Relaxed structures from a DFT study of S substituting for Ir at the Σ3 (111)[1-10] symmetric tilt grain boundary in CsCl-type IrAl

They can include metastable forms and reference structures, such as a clean host or a free molecule. Learned potentials proposed many of the starting structures, and made any amorphous part.

A periodic cell (64 Al, 63 Ir and 1 S atoms), relaxed in r2SCAN with the first 20 atoms held:
128
Lattice="8.4672 0 0 4.2336 7.3328 0 0 0 28.9184" pbc="T T T"
Al 3.175 0.611 0
Al 7.409 0.611 0
Al 5.292 4.277 0
Al 9.526 4.277 0
Ir 3.175 3.055 1.289
Ir 7.409 3.055 1.289
Ir 5.292 6.722 1.289
Ir 9.526 6.722 1.289
Al 1.058 1.833 1.959
Al 5.292 1.833 1.959
Al 3.175 5.5 1.959
Al 7.409 5.5 1.959
Al 1.058 1.833 26.959
Al 5.292 1.833 26.959
Al 3.175 5.5 26.959
Al 7.409 5.5 26.959
Ir 3.175 3.055 27.63
Ir 7.409 3.055 27.63
Ir 5.292 6.722 27.63
Ir 9.526 6.722 27.63
Ir 3.17 0.608 2.965
Ir 7.403 0.608 2.965
Ir 5.286 4.274 2.964
Ir 9.519 4.274 2.964
Al 3.166 3.05 3.781
Al 7.401 3.051 3.781
Al 5.285 6.718 3.78
Al 9.516 6.717 3.782
Ir 5.28 1.826 4.654
Ir 9.516 1.826 4.655
Ir 7.398 5.495 4.655
Ir 11.631 5.493 4.65
Al 3.161 0.603 5.491
Al 7.395 0.605 5.481
Al 5.28 4.268 5.481
Al 9.51 4.269 5.484
Ir 3.157 3.046 6.369
Ir 7.394 3.047 6.361
Ir 5.275 6.712 6.364
Ir 9.508 6.711 6.369
Al 5.27 1.821 7.217
Al 9.506 1.821 7.228
Al 7.388 5.489 7.228
Al 11.622 5.488 7.204
Ir 3.152 0.598 8.079
Ir 7.385 0.608 8.062
Ir 5.277 4.258 8.062
Ir 9.493 4.259 8.072
Al 5.268 6.707 8.938
Al 3.143 3.036 8.963
Al 7.386 3.042 8.966
Al 9.493 6.703 8.963
Ir 11.604 5.477 9.727
Ir 5.253 1.81 9.778
Ir 9.505 1.806 9.803
Ir 7.375 5.495 9.803
Al 7.361 0.603 10.636
Al 5.261 4.239 10.636
Al 9.49 4.257 10.666
Al 3.145 0.593 10.764
Ir 5.199 6.668 11.426
Ir 3.141 3.02 11.49
Ir 7.367 3.031 11.485
Ir 9.478 6.709 11.49
Al 5.205 1.783 12.437
Al 11.572 5.458 12.431
Al 9.503 1.806 12.483
Al 7.374 5.492 12.483
Ir 7.322 0.585 13.127
Ir 5.226 4.216 13.126
Ir 9.48 4.251 13.174
S 2.406 0.166 13.739
Al 7.383 3.041 14.437
Al 3.212 3.218 14.545
Al 4.79 6.431 14.476
Al 9.685 6.672 14.545
Ir 3.369 0.723 15.736
Ir 7.461 0.641 15.777
Ir 5.344 4.308 15.777
Ir 9.561 4.298 15.765
Al 1.123 1.835 16.425
Al 5.388 1.888 16.425
Al 7.442 5.554 16.425
Al 3.193 5.51 16.525
Ir 3.219 3.083 17.445
Ir 7.458 3.084 17.435
Ir 5.333 6.746 17.44
Ir 9.572 6.746 17.445
Al 3.206 0.629 18.241
Al 7.45 0.641 18.266
Al 5.339 4.298 18.266
Al 9.562 4.298 18.262
Ir 1.098 1.85 19.131
Ir 5.323 1.851 19.133
Ir 7.443 5.525 19.131
Ir 3.205 5.517 19.155
Al 3.206 3.071 19.965
Al 7.44 3.073 19.955
Al 5.324 6.74 19.96
Al 9.555 6.741 19.965
Ir 3.202 0.627 20.848
Ir 7.436 0.627 20.85
Ir 5.32 4.293 20.85
Ir 9.548 4.291 20.852
Al 1.082 1.846 21.697
Al 5.316 1.847 21.697
Al 3.198 5.513 21.709
Al 7.432 5.513 21.697
Ir 3.195 3.067 22.552
Ir 7.427 3.066 22.551
Ir 5.312 6.734 22.551
Ir 9.545 6.733 22.552
Al 3.191 0.62 23.434
Al 7.425 0.621 23.436
Al 5.309 4.287 23.436
Al 9.541 4.286 23.436
Ir 1.071 1.841 24.264
Ir 5.304 1.84 24.264
Ir 3.188 5.507 24.267
Ir 7.422 5.507 24.264
Al 3.185 3.061 25.138
Al 7.418 3.061 25.137
Al 5.302 6.727 25.138
Al 9.535 6.728 25.138
Ir 3.181 0.615 25.954
Ir 7.415 0.615 25.954
Ir 5.298 4.281 25.955
Ir 9.531 4.281 25.954

A periodic cell (64 Al, 63 Ir and 1 S atoms), relaxed in r2SCAN with the first 20 atoms held:
128
Lattice="8.4672 0 0 4.2336 7.3328 0 0 0 28.9184" pbc="T T T"
Al 3.175 0.611 0
Al 7.409 0.611 0
Al 5.292 4.277 0
Al 9.526 4.277 0
Ir 3.175 3.055 1.289
Ir 7.409 3.055 1.289
Ir 5.292 6.722 1.289
Ir 9.526 6.722 1.289
Al 1.058 1.833 1.959
Al 5.292 1.833 1.959
Al 3.175 5.5 1.959
Al 7.409 5.5 1.959
Al 1.058 1.833 26.959
Al 5.292 1.833 26.959
Al 3.175 5.5 26.959
Al 7.409 5.5 26.959
Ir 3.175 3.055 27.63
Ir 7.409 3.055 27.63
Ir 5.292 6.722 27.63
Ir 9.526 6.722 27.63
Ir 3.175 0.614 2.956
Ir 7.409 0.611 2.955
Ir 5.29 4.276 2.955
Ir 9.528 4.276 2.955
Al 3.176 3.056 3.786
Al 7.41 3.058 3.775
Al 5.295 6.721 3.775
Al 9.524 6.721 3.775
Ir 1.059 1.833 4.643
Ir 5.293 1.834 4.643
Ir 3.176 5.5 4.643
Ir 7.409 5.5 4.636
Al 3.176 0.614 5.477
Al 7.41 0.612 5.468
Al 5.291 4.277 5.478
Al 9.528 4.277 5.477
Ir 7.41 3.069 6.345
Ir 5.304 6.716 6.345
Ir 9.515 6.716 6.346
Ir 3.176 3.056 6.372
Al 1.058 1.833 7.203
Al 5.294 1.833 7.203
Al 3.176 5.501 7.203
Al 7.41 5.5 7.217
Ir 7.41 0.612 8.009
Ir 3.176 0.618 8.058
Ir 5.287 4.275 8.058
Ir 9.532 4.275 8.058
Al 7.41 3.057 8.927
Al 5.294 6.722 8.927
Al 9.526 6.722 8.928
Al 3.176 3.056 9.084
Ir 5.301 1.83 9.751
Ir 9.52 1.83 9.751
Ir 7.41 5.5 9.774
Ir 11.644 5.509 9.751
Al 7.41 0.612 10.618
Al 3.177 0.683 10.652
Al 5.233 4.244 10.651
Al 9.588 4.243 10.652
Ir 7.41 3.056 11.439
Ir 5.293 6.723 11.439
Ir 9.526 6.722 11.439
Al 5.349 1.801 12.377
Al 9.474 1.803 12.379
Al 11.643 5.565 12.377
Al 7.41 5.5 12.467
S 3.18 3.058 12.806
Ir 3.176 0.507 13.153
Ir 7.412 0.613 13.17
Ir 5.382 4.33 13.155
Ir 9.436 4.33 13.153
Al 7.413 3.097 14.475
Al 5.33 6.705 14.475
Al 9.498 6.706 14.474
Al 3.18 3.058 15.011
Ir 7.413 0.614 15.739
Ir 3.18 0.611 15.785
Ir 5.298 4.281 15.786
Ir 9.528 4.282 15.785
Al 5.314 1.825 16.443
Al 9.512 1.825 16.442
Al 7.414 5.503 16.444
Al 11.646 5.523 16.443
Ir 3.179 3.058 17.523
Ir 7.413 3.055 17.451
Ir 5.294 6.726 17.451
Ir 9.532 6.726 17.452
Al 3.179 0.606 18.278
Al 7.412 0.613 18.258
Al 5.302 4.283 18.278
Al 9.523 4.284 18.278
Ir 7.412 5.502 19.147
Ir 1.061 1.835 19.15
Ir 5.297 1.835 19.15
Ir 3.179 5.503 19.15
Al 3.179 3.057 20.016
Al 7.412 3.054 19.972
Al 5.293 6.725 19.972
Al 9.532 6.725 19.972
Ir 3.178 0.611 20.863
Ir 7.412 0.613 20.857
Ir 5.297 4.28 20.863
Ir 9.527 4.28 20.863
Al 1.059 1.834 21.71
Al 5.297 1.834 21.71
Al 3.178 5.504 21.71
Al 7.411 5.501 21.71
Ir 3.178 3.057 22.568
Ir 7.411 3.057 22.56
Ir 5.295 6.723 22.56
Ir 9.528 6.723 22.56
Al 3.177 0.612 23.445
Al 7.411 0.613 23.441
Al 5.295 4.279 23.445
Al 9.527 4.279 23.445
Ir 1.06 1.834 24.271
Ir 5.294 1.834 24.271
Ir 3.177 5.501 24.271
Ir 7.41 5.501 24.272
Al 3.177 3.056 25.146
Al 7.41 3.056 25.143
Al 5.293 6.723 25.143
Al 9.527 6.723 25.143
Ir 3.176 0.611 25.959
Ir 7.41 0.612 25.958
Ir 5.293 4.278 25.959
Ir 9.526 4.278 25.959

A slab (64 Al, 63 Ir and 1 S atoms), relaxed in r2SCAN with the first 20 atoms held:
128
Lattice="8.4672 0 0 4.2336 7.3328 0 0 0 40.12" pbc="T T F"
Al 5.289 1.839 17.598
Al 9.523 1.839 17.598
Al 7.406 5.506 17.598
Al 11.639 5.506 17.598
Ir 3.172 3.061 18.259
Ir 7.406 3.061 18.259
Ir 5.289 6.728 18.259
Ir 9.523 6.728 18.259
Al 3.172 0.617 19.563
Al 7.406 0.617 19.563
Al 5.289 4.283 19.563
Al 9.523 4.283 19.563
Ir 3.172 3.061 20.841
Ir 7.406 3.061 20.841
Ir 5.289 6.728 20.841
Ir 9.523 6.728 20.841
Al 5.289 1.839 21.519
Al 9.523 1.839 21.519
Al 7.406 5.506 21.519
Al 11.639 5.506 21.519
S 3.172 4.403 5.203
Ir 7.406 0.718 6.504
Ir 5.122 4.226 6.453
Ir 9.69 4.226 6.453
Al 1.081 1.818 7.109
Al 5.264 1.818 7.109
Al 7.406 5.456 7.073
Al 11.64 5.653 7.207
Ir 7.406 3.11 8.023
Ir 5.335 6.723 8.034
Ir 9.477 6.723 8.034
Ir 3.172 3.01 8.11
Al 3.172 0.604 8.672
Al 7.406 0.625 8.895
Al 5.292 4.277 8.888
Al 9.52 4.277 8.888
Ir 1.065 1.83 9.758
Ir 5.28 1.83 9.758
Ir 7.406 5.516 9.76
Ir 11.639 5.507 9.808
Al 7.406 3.058 10.548
Al 3.172 3.053 10.589
Al 5.294 6.728 10.562
Al 9.518 6.728 10.562
Ir 3.172 0.61 11.463
Ir 7.406 0.626 11.482
Ir 5.295 4.278 11.484
Ir 9.516 4.278 11.485
Al 5.287 1.835 12.319
Al 9.524 1.835 12.319
Al 7.406 5.506 12.318
Al 11.639 5.506 12.34
Ir 3.172 3.059 13.18
Ir 7.406 3.061 13.181
Ir 5.287 6.725 13.177
Ir 9.525 6.725 13.177
Al 3.172 0.614 14.047
Al 7.406 0.618 14.061
Al 5.292 4.281 14.063
Al 9.52 4.281 14.063
Ir 5.288 1.837 14.892
Ir 9.524 1.837 14.892
Ir 7.406 5.507 14.892
Ir 11.639 5.504 14.897
Al 3.172 3.059 15.765
Al 7.406 3.06 15.762
Al 5.29 6.727 15.763
Al 9.522 6.727 15.763
Ir 3.172 0.617 16.581
Ir 7.406 0.617 16.583
Ir 5.29 4.283 16.584
Ir 9.522 4.283 16.584
Ir 3.172 0.616 22.522
Ir 7.406 0.617 22.522
Ir 5.289 4.283 22.521
Ir 9.523 4.283 22.521
Al 3.172 3.059 23.339
Al 7.406 3.059 23.339
Al 5.289 6.726 23.339
Al 9.523 6.726 23.339
Ir 5.289 1.837 24.214
Ir 9.523 1.837 24.214
Ir 7.406 5.504 24.214
Ir 11.639 5.504 24.213
Al 3.172 0.614 25.048
Al 7.406 0.615 25.048
Al 5.289 4.281 25.048
Al 9.523 4.281 25.048
Ir 3.172 3.058 25.924
Ir 7.406 3.058 25.925
Ir 5.289 6.725 25.924
Ir 9.523 6.725 25.925
Al 5.289 1.835 26.792
Al 9.523 1.835 26.792
Al 7.406 5.502 26.792
Al 11.639 5.502 26.792
Ir 3.172 0.612 27.632
Ir 7.406 0.612 27.632
Ir 5.289 4.279 27.632
Ir 9.523 4.279 27.632
Al 3.172 3.056 28.51
Al 7.406 3.056 28.51
Al 5.289 6.723 28.51
Al 9.523 6.723 28.51
Ir 5.289 1.833 29.347
Ir 9.523 1.833 29.347
Ir 7.406 5.5 29.347
Ir 11.639 5.5 29.347
Al 3.172 0.612 30.26
Al 7.406 0.612 30.26
Al 5.289 4.278 30.26
Al 9.523 4.278 30.26
Ir 3.172 3.055 31.018
Ir 7.406 3.055 31.018
Ir 5.289 6.722 31.018
Ir 9.523 6.722 31.018
Al 5.289 1.835 32.158
Al 9.523 1.835 32.158
Al 7.406 5.501 32.158
Al 11.639 5.501 32.158
Ir 3.172 0.613 32.749
Ir 7.406 0.613 32.749
Ir 5.289 4.28 32.749
Ir 9.523 4.28 32.749
Al 3.172 3.054 33.624
Al 7.406 3.054 33.624
Al 5.289 6.72 33.624
Al 9.523 6.72 33.624

A slab (64 Al, 63 Ir and 1 S atoms), relaxed in r2SCAN with the first 20 atoms held:
128
Lattice="8.4672 0 0 4.2336 7.3328 0 0 0 40.12" pbc="T T F"
Al 5.289 1.839 17.598
Al 9.523 1.839 17.598
Al 7.406 5.506 17.598
Al 11.639 5.506 17.598
Ir 3.172 3.061 18.259
Ir 7.406 3.061 18.259
Ir 5.289 6.728 18.259
Ir 9.523 6.728 18.259
Al 3.172 0.617 19.563
Al 7.406 0.617 19.563
Al 5.289 4.283 19.563
Al 9.523 4.283 19.563
Ir 3.172 3.061 20.841
Ir 7.406 3.061 20.841
Ir 5.289 6.728 20.841
Ir 9.523 6.728 20.841
Al 5.289 1.839 21.519
Al 9.523 1.839 21.519
Al 7.406 5.506 21.519
Al 11.639 5.506 21.519
S 5.254 0.222 5.668
Ir 7.452 0.504 6.525
Ir 9.498 4.188 6.523
Ir 5.328 4.37 6.491
Al 1.119 1.77 7.077
Al 5.25 1.976 7.078
Al 3.198 5.412 7.092
Al 7.406 5.492 7.117
Ir 9.531 6.688 7.978
Ir 3.155 3.016 8.058
Ir 7.408 3.03 8.062
Ir 5.338 6.762 8.055
Al 3.185 0.607 8.72
Al 7.418 0.613 8.909
Al 5.285 4.288 8.879
Al 9.52 4.272 8.908
Ir 5.279 1.826 9.739
Ir 1.061 1.837 9.781
Ir 7.422 5.512 9.759
Ir 11.611 5.518 9.794
Al 3.172 3.058 10.566
Al 7.404 3.059 10.567
Al 5.294 6.729 10.561
Al 9.513 6.738 10.574
Ir 3.173 0.618 11.463
Ir 7.4 0.625 11.489
Ir 5.289 4.288 11.47
Ir 9.516 4.28 11.494
Al 5.284 1.84 12.313
Al 9.523 1.84 12.324
Al 7.406 5.509 12.321
Al 11.636 5.508 12.334
Ir 3.174 3.064 13.175
Ir 7.398 3.064 13.181
Ir 5.287 6.729 13.173
Ir 9.521 6.729 13.179
Al 3.172 0.619 14.05
Al 7.403 0.62 14.064
Al 5.288 4.284 14.061
Al 9.52 4.284 14.064
Ir 5.287 1.84 14.892
Ir 9.522 1.841 14.891
Ir 7.404 5.509 14.892
Ir 11.64 5.507 14.895
Al 3.173 3.061 15.763
Al 7.404 3.063 15.764
Al 5.289 6.729 15.763
Al 9.521 6.73 15.764
Ir 3.171 0.619 16.581
Ir 7.406 0.619 16.584
Ir 5.289 4.285 16.584
Ir 9.523 4.285 16.584
Ir 3.172 0.616 22.521
Ir 7.406 0.617 22.521
Ir 5.289 4.283 22.521
Ir 9.523 4.283 22.521
Al 3.172 3.059 23.339
Al 7.406 3.059 23.339
Al 5.289 6.725 23.339
Al 9.523 6.725 23.339
Ir 5.289 1.837 24.214
Ir 9.522 1.837 24.214
Ir 7.406 5.503 24.214
Ir 11.639 5.503 24.213
Al 3.172 0.614 25.048
Al 7.406 0.614 25.048
Al 5.289 4.28 25.048
Al 9.523 4.28 25.048
Ir 3.172 3.057 25.925
Ir 7.406 3.057 25.925
Ir 5.289 6.724 25.925
Ir 9.523 6.724 25.925
Al 5.289 1.834 26.792
Al 9.522 1.834 26.792
Al 7.406 5.501 26.792
Al 11.639 5.501 26.792
Ir 3.172 0.611 27.632
Ir 7.406 0.611 27.632
Ir 5.289 4.278 27.632
Ir 9.523 4.278 27.632
Al 3.172 3.055 28.51
Al 7.406 3.055 28.51
Al 5.289 6.721 28.51
Al 9.523 6.721 28.51
Ir 5.289 1.832 29.347
Ir 9.522 1.832 29.347
Ir 7.406 5.498 29.347
Ir 11.639 5.498 29.347
Al 3.172 0.61 30.26
Al 7.406 0.61 30.26
Al 5.289 4.277 30.26
Al 9.522 4.277 30.26
Ir 3.172 3.054 31.018
Ir 7.406 3.054 31.019
Ir 5.289 6.72 31.018
Ir 9.522 6.72 31.018
Al 5.289 1.833 32.159
Al 9.522 1.833 32.159
Al 7.405 5.499 32.159
Al 11.639 5.499 32.159
Ir 3.172 0.611 32.749
Ir 7.405 0.611 32.749
Ir 5.289 4.278 32.749
Ir 9.522 4.278 32.749
Al 3.172 3.052 33.624
Al 7.405 3.052 33.624
Al 5.289 6.718 33.624
Al 9.522 6.718 33.624

A slab (64 Al, 63 Ir and 1 S atoms), relaxed in r2SCAN with the first 20 atoms held:
128
Lattice="8.4672 0 0 4.2336 7.3328 0 0 0 40.12" pbc="T T F"
Al 5.289 1.839 17.598
Al 9.523 1.839 17.598
Al 7.406 5.506 17.598
Al 11.639 5.506 17.598
Ir 3.172 3.061 18.259
Ir 7.406 3.061 18.259
Ir 5.289 6.728 18.259
Ir 9.523 6.728 18.259
Al 3.172 0.617 19.563
Al 7.406 0.617 19.563
Al 5.289 4.283 19.563
Al 9.523 4.283 19.563
Ir 3.172 3.061 20.841
Ir 7.406 3.061 20.841
Ir 5.289 6.728 20.841
Ir 9.523 6.728 20.841
Al 5.289 1.839 21.519
Al 9.523 1.839 21.519
Al 7.406 5.506 21.519
Al 11.639 5.506 21.519
Ir 7.406 0.648 6.526
Ir 5.314 4.271 6.527
Ir 9.497 4.271 6.527
Al 11.639 5.507 7.026
Al 1.082 1.825 7.106
Al 5.262 1.825 7.106
Al 7.406 5.539 7.104
Ir 3.172 3.038 8.039
Ir 5.31 6.741 8.04
Ir 9.502 6.741 8.04
Ir 7.406 3.063 8.084
Al 3.172 0.618 8.682
Al 7.406 0.618 8.903
Al 5.288 4.284 8.904
Al 9.523 4.284 8.904
Ir 1.066 1.834 9.767
Ir 5.278 1.834 9.767
Ir 7.406 5.519 9.767
Ir 11.639 5.506 9.8
Al 3.172 3.055 10.561
Al 7.406 3.062 10.574
Al 5.294 6.731 10.561
Al 9.517 6.731 10.561
Ir 3.172 0.618 11.465
Ir 7.406 0.623 11.489
Ir 5.294 4.281 11.489
Ir 9.517 4.281 11.489
Al 5.285 1.837 12.321
Al 9.526 1.837 12.321
Al 7.406 5.51 12.321
Al 11.639 5.506 12.331
Ir 3.172 3.063 13.177
Ir 7.406 3.061 13.187
Ir 5.287 6.727 13.177
Ir 9.524 6.727 13.177
Al 3.172 0.617 14.047
Al 7.406 0.618 14.064
Al 5.29 4.283 14.064
Al 9.522 4.283 14.064
Ir 5.288 1.839 14.894
Ir 9.524 1.839 14.894
Ir 7.406 5.508 14.894
Ir 11.639 5.506 14.896
Al 3.172 3.06 15.762
Al 7.406 3.061 15.764
Al 5.29 6.728 15.762
Al 9.522 6.728 15.762
Ir 3.172 0.618 16.582
Ir 7.406 0.618 16.585
Ir 5.289 4.284 16.585
Ir 9.523 4.284 16.585
Ir 3.173 0.616 22.523
Ir 7.406 0.616 22.521
Ir 5.289 4.282 22.522
Ir 9.523 4.282 22.522
Al 3.173 3.058 23.34
Al 7.406 3.059 23.338
Al 5.29 6.725 23.338
Al 9.523 6.725 23.338
Ir 5.29 1.836 24.215
Ir 9.522 1.836 24.216
Ir 7.406 5.502 24.215
Ir 11.64 5.503 24.213
Al 3.173 0.614 25.048
Al 7.406 0.613 25.047
Al 5.289 4.279 25.048
Al 9.524 4.279 25.048
Ir 3.173 3.056 25.929
Ir 7.406 3.057 25.928
Ir 5.289 6.722 25.926
Ir 9.524 6.723 25.926
Al 1.058 1.833 26.791
Al 5.288 1.833 26.791
Al 7.407 5.499 26.791
Al 11.64 5.498 26.785
Ir 3.173 0.61 27.634
Ir 7.407 0.611 27.635
Ir 5.284 4.276 27.636
Ir 9.529 4.276 27.636
Al 3.173 3.05 28.532
Al 7.407 3.053 28.506
Al 5.295 6.72 28.506
Al 9.519 6.72 28.506
Ir 7.407 5.492 29.343
Ir 1.061 1.829 29.352
Ir 5.285 1.829 29.352
Ir 11.64 5.502 29.355
Al 3.173 0.613 30.263
Al 7.407 0.607 30.252
Al 5.292 4.268 30.253
Al 9.522 4.267 30.252
Ir 7.407 3.046 31.013
Ir 5.315 6.722 31.02
Ir 9.5 6.722 31.02
Ir 3.173 3.027 31.073
Al 1.078 1.814 32.136
Al 5.27 1.814 32.136
Al 3.173 5.485 32.053
Al 7.407 5.447 32.158
Ir 7.407 0.591 32.737
Ir 5.285 4.255 32.737
Ir 9.529 4.255 32.737
Ir 3.174 0.473 32.83
Al 7.407 3.015 33.605
Al 5.176 6.624 33.612
Al 9.639 6.624 33.613
Al 3.173 3.291 33.778
S 3.171 1.427 34.993

A slab (64 Al and 64 Ir atoms), relaxed in r2SCAN with the first 20 atoms held:
128
Lattice="8.4672 0 0 4.2336 7.3328 0 0 0 40.12" pbc="T T F"
Al 5.289 1.839 17.598
Al 9.523 1.839 17.598
Al 7.406 5.506 17.598
Al 11.639 5.506 17.598
Ir 3.172 3.061 18.259
Ir 7.406 3.061 18.259
Ir 5.289 6.728 18.259
Ir 9.523 6.728 18.259
Al 3.172 0.617 19.563
Al 7.406 0.617 19.563
Al 5.289 4.283 19.563
Al 9.523 4.283 19.563
Ir 3.172 3.061 20.841
Ir 7.406 3.061 20.841
Ir 5.289 6.728 20.841
Ir 9.523 6.728 20.841
Al 5.289 1.839 21.519
Al 9.523 1.839 21.519
Al 7.406 5.506 21.519
Al 11.639 5.506 21.519
Ir 3.172 4.215 5.177
Ir 7.406 0.752 6.469
Ir 5.21 4.252 6.528
Ir 9.602 4.252 6.528
Al 1.066 1.819 7.107
Al 5.279 1.819 7.107
Al 7.406 5.488 7.071
Al 11.639 5.699 7.064
Ir 3.172 3.033 8.041
Ir 5.343 6.732 8.044
Ir 9.469 6.732 8.044
Ir 7.406 3.107 8.063
Al 3.172 0.624 8.688
Al 7.406 0.628 8.864
Al 5.297 4.281 8.933
Al 9.515 4.281 8.933
Ir 1.071 1.829 9.758
Ir 5.274 1.829 9.758
Ir 7.406 5.524 9.773
Ir 11.639 5.508 9.781
Al 3.172 3.052 10.567
Al 7.406 3.058 10.558
Al 5.294 6.733 10.566
Al 9.518 6.733 10.566
Ir 3.172 0.614 11.469
Ir 7.406 0.628 11.472
Ir 5.292 4.278 11.49
Ir 9.52 4.278 11.49
Al 1.06 1.835 12.319
Al 5.284 1.835 12.319
Al 7.406 5.51 12.322
Al 11.639 5.506 12.327
Ir 3.172 3.063 13.179
Ir 7.406 3.062 13.181
Ir 5.283 6.726 13.176
Ir 9.529 6.726 13.176
Al 3.172 0.617 14.047
Al 7.406 0.618 14.059
Al 5.29 4.282 14.066
Al 9.522 4.282 14.066
Ir 5.289 1.838 14.892
Ir 9.523 1.838 14.892
Ir 7.406 5.508 14.893
Ir 11.639 5.506 14.896
Al 3.172 3.061 15.763
Al 7.406 3.06 15.763
Al 5.289 6.728 15.763
Al 9.523 6.728 15.763
Ir 3.172 0.618 16.58
Ir 7.406 0.618 16.583
Ir 5.29 4.284 16.585
Ir 9.522 4.284 16.585
Ir 3.172 0.617 22.522
Ir 7.406 0.617 22.521
Ir 5.289 4.283 22.521
Ir 9.523 4.283 22.521
Al 3.172 3.06 23.339
Al 7.406 3.06 23.339
Al 5.289 6.726 23.339
Al 9.523 6.726 23.339
Ir 5.289 1.838 24.214
Ir 9.523 1.838 24.214
Ir 7.406 5.504 24.214
Ir 11.639 5.504 24.214
Al 3.172 0.615 25.048
Al 7.406 0.615 25.048
Al 5.289 4.281 25.048
Al 9.523 4.281 25.048
Ir 3.172 3.058 25.925
Ir 7.406 3.058 25.925
Ir 5.289 6.725 25.925
Ir 9.523 6.725 25.925
Al 5.289 1.836 26.792
Al 9.523 1.836 26.792
Al 7.406 5.502 26.792
Al 11.639 5.502 26.792
Ir 3.172 0.613 27.633
Ir 7.406 0.613 27.633
Ir 5.289 4.279 27.632
Ir 9.523 4.279 27.632
Al 3.172 3.057 28.51
Al 7.406 3.057 28.51
Al 5.289 6.723 28.51
Al 9.523 6.723 28.51
Ir 5.289 1.833 29.348
Ir 9.523 1.833 29.348
Ir 7.406 5.5 29.347
Ir 11.639 5.5 29.347
Al 3.172 0.612 30.261
Al 7.406 0.612 30.261
Al 5.289 4.278 30.261
Al 9.523 4.278 30.261
Ir 3.172 3.055 31.019
Ir 7.406 3.055 31.019
Ir 5.289 6.722 31.019
Ir 9.523 6.722 31.019
Al 5.289 1.835 32.159
Al 9.523 1.835 32.159
Al 7.406 5.502 32.159
Al 11.639 5.501 32.159
Ir 3.172 0.613 32.749
Ir 7.406 0.614 32.749
Ir 5.289 4.28 32.749
Ir 9.523 4.28 32.749
Al 3.172 3.054 33.624
Al 7.406 3.054 33.624
Al 5.289 6.721 33.624
Al 9.523 6.721 33.624
